Crystal record: CsTlFBr (P4mm)

CsTlFBr was modelled from CsTlClBr (P4mm; itself a randomly generated crystal) by replacing Cl by F.

How was it computed?
Quantum ESPRESSO relaxed the cell in PBE, with GBRV 1.5 ultrasoft PBE pseudopotentials, cutoffs of 45 Ry for the orbitals and 360 Ry for the density, and Gaussian smearing of 0.02 eV. That geometry also served for r2SCAN (GPAW). A copy was also relaxed with the machine-learned potential PET-MAD-S 1.6.

A machine-learned potential finds that this structure, once disturbed, distorts and gains at least 16 meV per atom. Spin-orbit coupling is left out of the properties listed below, though the crystal holds Tl. The formation energy's elemental references include the Br2 molecule.

Where are the atoms?
The crystal is tetragonal (P4mm). Its primitive cell in extended XYZ format, in Å:
4
Lattice="0 -4.5389 0 -4.5389 0 0 0 0 -7.3571" pbc="T T T"
F -2.269 -2.269 -3.195
Br 0 0 -7.356
Cs 0 0 -3.715
Tl -2.269 -2.269 -0.693

What does the calculation predict?
Property | PBE | PET-MAD-S 1.6 | r2SCAN
Band gap (eV) | 2.78 | n/a | 3.11
Formation energy (eV/atom) | −1.775 | −1.940 | n/a
Volume per atom (Å³) | 37.89 | 36.18 | n/a
Bulk modulus (GPa) | n/a | 15 | n/a
Harmonic-mean electron mass (m_e) | 0.457 | n/a | 0.469

In PBE the gap is direct; the valence edge is mainly Br p and Tl s; the conduction edge is mainly Tl p. Local-orbital LDA in the program CP2K disagrees on the volume per atom, giving 32.77 Å³.

What is known of its stability?
At 0 K, PBE finds a vibration that is very soft or unstable.

Computing times, on virtual CPUs of a shared server
Method | k-points | One run
PBE (Quantum ESPRESSO) | 6×6×4 | 2.4 min on 1 CPU
r2SCAN (GPAW) | 6×6×4 | not given
PET-MAD-S 1.6 | n/a | under 1 s on 1 CPU
One run is the wall time to compute the 4-atom cell from scratch, at fixed geometry with those k-points, plus any analysis of its bands, orbitals and charges, which differs between methods.